Relaxed crystal structures

Ni2Zn3Ga (P-3m1), relaxed in r2SCAN:
{"group": "P-3m1", "cell": {"a": 4.08, "c": 5.161}, "sites": [["Ga", "1a", 0, 0, 0], ["Zn", "1b", 0, 0, 0.5], ["Ni", "2d", "1/3", "2/3", 0.1523], ["Zn", "2d", "1/3", "2/3", 0.6663]]}

ZrZn3Al2 (P4/mmm), relaxed in r2SCAN:
{"group": "P4/mmm", "cell": {"a": 3.996, "c": 11.976}, "sites": [["Al", "2f", 0, 0.5, 0], ["Zr", "2g", 0, 0, 0.1676], ["Al", "2h", 0.5, 0.5, 0.1841], ["Zn", "4i", 0, 0.5, 0.348], ["Zn", "1b", 0, 0, 0.5], ["Zn", "1d", 0.5, 0.5, 0.5]]}

ZrZn3Al2 (P4/mmm), relaxed in LDA:
{"group": "P4/mmm", "cell": {"a": 3.938, "c": 11.76}, "sites": [["Al", "2f", 0, 0.5, 0], ["Zr", "2g", 0, 0, 0.1689], ["Al", "2h", 0.5, 0.5, 0.1868], ["Zn", "4i", 0, 0.5, 0.3496], ["Zn", "1b", 0, 0, 0.5], ["Zn", "1d", 0.5, 0.5, 0.5]]}

CaZn3Al2 (P6/mmm), relaxed in r2SCAN:
{"group": "P6/mmm", "cell": {"a": 5.463, "c": 4.138}, "sites": [["Ca", "1a", 0, 0, 0], ["Al", "2c", "1/3", "2/3", 0], ["Zn", "3g", 0.5, 0, 0.5]]}

CaZn3Al2 (Cmmm), relaxed in r2SCAN:
{"group": "Cmmm", "cell": {"a": 5.493, "b": 9.304, "c": 4.202}, "sites": [["Ca", "2a", 0, 0, 0], ["Zn", "4i", 0, 0.3386, 0], ["Zn", "2c", 0.5, 0, 0.5], ["Al", "4f", 0.25, 0.25, 0.5]]}

LaZn3Al2 (Cmmm), relaxed in r2SCAN:
{"group": "Cmmm", "cell": {"a": 5.604, "b": 9.476, "c": 4.192}, "sites": [["La", "2a", 0, 0, 0], ["Zn", "4i", 0, 0.3393, 0], ["Zn", "2c", 0.5, 0, 0.5], ["Al", "4f", 0.25, 0.25, 0.5]]}

CaZn3Al2 (P6/mmm), relaxed in r2SCAN:
{"group": "P6/mmm", "cell": {"a": 5.486, "c": 12.473}, "sites": [["Zn", "3f", 0.5, 0, 0], ["Ca", "2e", 0, 0, 0.1685], ["Zn", "4h", "1/3", "2/3", 0.1611], ["Al", "6i", 0.5, 0, 0.3309], ["Ca", "1b", 0, 0, 0.5], ["Zn", "2d", "1/3", "2/3", 0.5]]}

CaZn3Al2 (P6/mmm), relaxed in r2SCAN:
{"group": "P6/mmm", "cell": {"a": 9.502, "c": 4.159}, "sites": [["Ca", "1a", 0, 0, 0], ["Ca", "2d", "1/3", "2/3", 0.5], ["Zn", "6l", 0.1923, 0.3846, 0], ["Zn", "3f", 0.5, 0, 0], ["Al", "6k", 0.2878, 0, 0.5]]}

CaCd2Zn3 (Cmmm), relaxed in r2SCAN:
{"group": "Cmmm", "cell": {"a": 5.834, "b": 9.418, "c": 4.345}, "sites": [["Ca", "2a", 0, 0, 0], ["Zn", "4i", 0, 0.3534, 0], ["Zn", "2c", 0.5, 0, 0.5], ["Cd", "4f", 0.25, 0.25, 0.5]]}

CaZn3Al2 (P63/mmc), relaxed in r2SCAN:
{"group": "P6_3/mmc", "cell": {"a": 8.946, "c": 9.349}, "sites": [["Ca", "6h", 0.1956, 0.3912, 0.25], ["Zn", "12k", 0.1472, 0.2944, 0.5853], ["Zn", "4f", "1/3", "2/3", 0.0023], ["Zn", "2b", 0, 0, 0.25], ["Al", "6g", 0.5, 0, 0], ["Al", "6h", 0.5689, 0.1378, 0.25]]}

SrZn3Al2 (Cmmm), relaxed in LDA:
{"group": "Cmmm", "cell": {"a": 5.538, "b": 9.381, "c": 4.139}, "sites": [["Sr", "2a", 0, 0, 0], ["Zn", "4i", 0, 0.3405, 0], ["Zn", "2c", 0.5, 0, 0.5], ["Al", "4f", 0.25, 0.25, 0.5]]}

SrZn3Al2 (Cmmm), relaxed in r2SCAN:
{"group": "Cmmm", "cell": {"a": 5.623, "b": 9.591, "c": 4.215}, "sites": [["Sr", "2a", 0, 0, 0], ["Zn", "4i", 0, 0.3393, 0], ["Zn", "2c", 0.5, 0, 0.5], ["Al", "4f", 0.25, 0.25, 0.5]]}

SrZn3Al2 (Pnma), relaxed in r2SCAN:
{"group": "Pnma", "cell": {"a": 13.099, "b": 5.415, "c": 6.635}, "sites": [["Sr", "4c", 0.4121, 0.25, 0.1356], ["Al", "8d", 0.355, -0.001, 0.6437], ["Zn", "4c", 0.2092, 0.25, 0.831], ["Zn", "4c", 0.2057, 0.25, 0.4514], ["Zn", "4c", 0.0198, 0.25, 0.8858]]}

BaZn3Al2 (Pnma), relaxed in LDA:
{"group": "Pnma", "cell": {"a": 13, "b": 5.359, "c": 6.641}, "sites": [["Ba", "4c", 0.4195, 0.25, 0.1166], ["Al", "8d", 0.3521, -0.0011, 0.6264], ["Zn", "4c", 0.2032, 0.25, 0.8063], ["Zn", "4c", 0.2102, 0.25, 0.4287], ["Zn", "4c", 0.0167, 0.25, 0.8957]]}

BaZn3Ga2 (Cmcm), relaxed in LDA:
{"group": "Cmcm", "cell": {"a": 10.176, "b": 8.131, "c": 5.542}, "sites": [["Ba", "4c", 0, 0.6678, 0.25], ["Zn", "4c", 0, 0.0781, 0.25], ["Zn", "8g", 0.1764, 0.2852, 0.25], ["Ga", "8e", 0.2092, 0, 0]]}

BaZn3Al2 (Cmmm), relaxed in r2SCAN:
{"group": "Cmmm", "cell": {"a": 5.77, "b": 9.923, "c": 4.259}, "sites": [["Ba", "2a", 0, 0, 0], ["Zn", "4i", 0, 0.3383, 0], ["Zn", "2c", 0.5, 0, 0.5], ["Al", "4f", 0.25, 0.25, 0.5]]}

BaZn3Al2 (Pnma), relaxed in r2SCAN:
{"group": "Pnma", "cell": {"a": 13.316, "b": 5.438, "c": 6.796}, "sites": [["Ba", "4c", 0.4183, 0.25, 0.117], ["Al", "8d", 0.3517, -0.001, 0.6252], ["Zn", "4c", 0.2029, 0.25, 0.8058], ["Zn", "4c", 0.2113, 0.25, 0.4271], ["Zn", "4c", 0.0163, 0.25, 0.8987]]}

BaZn3Al2 (Cmcm), relaxed in r2SCAN:
{"group": "Cmcm", "cell": {"a": 11.148, "b": 8.37, "c": 5.239}, "sites": [["Ba", "4c", 0, 0.6576, 0.25], ["Zn", "4c", 0, 0.081, 0.25], ["Al", "8g", 0.1923, 0.2718, 0.25], ["Zn", "8e", 0.2001, 0, 0]]}

BaZn3Al2 (C2), relaxed in r2SCAN:
{"group": "C2", "cell": {"a": 8.403, "b": 10.973, "c": 5.325, "beta": 89.45}, "sites": [["Ba", "4c", 0.6597, 0, 0.2504], ["Zn", "4c", 0.0822, 0.0033, 0.2502], ["Al", "4c", 0.2753, 0.1907, 0.2517], ["Zn", "4c", 0.2726, 0.8107, 0.2486], ["Al", "2a", 0, 0.2075, 0], ["Zn", "2b", 0, 0.2094, 0.5], ["Zn", "2a", 0, 0.8014, 0], ["Al", "2b", 0, 0.8047, 0.5]]}
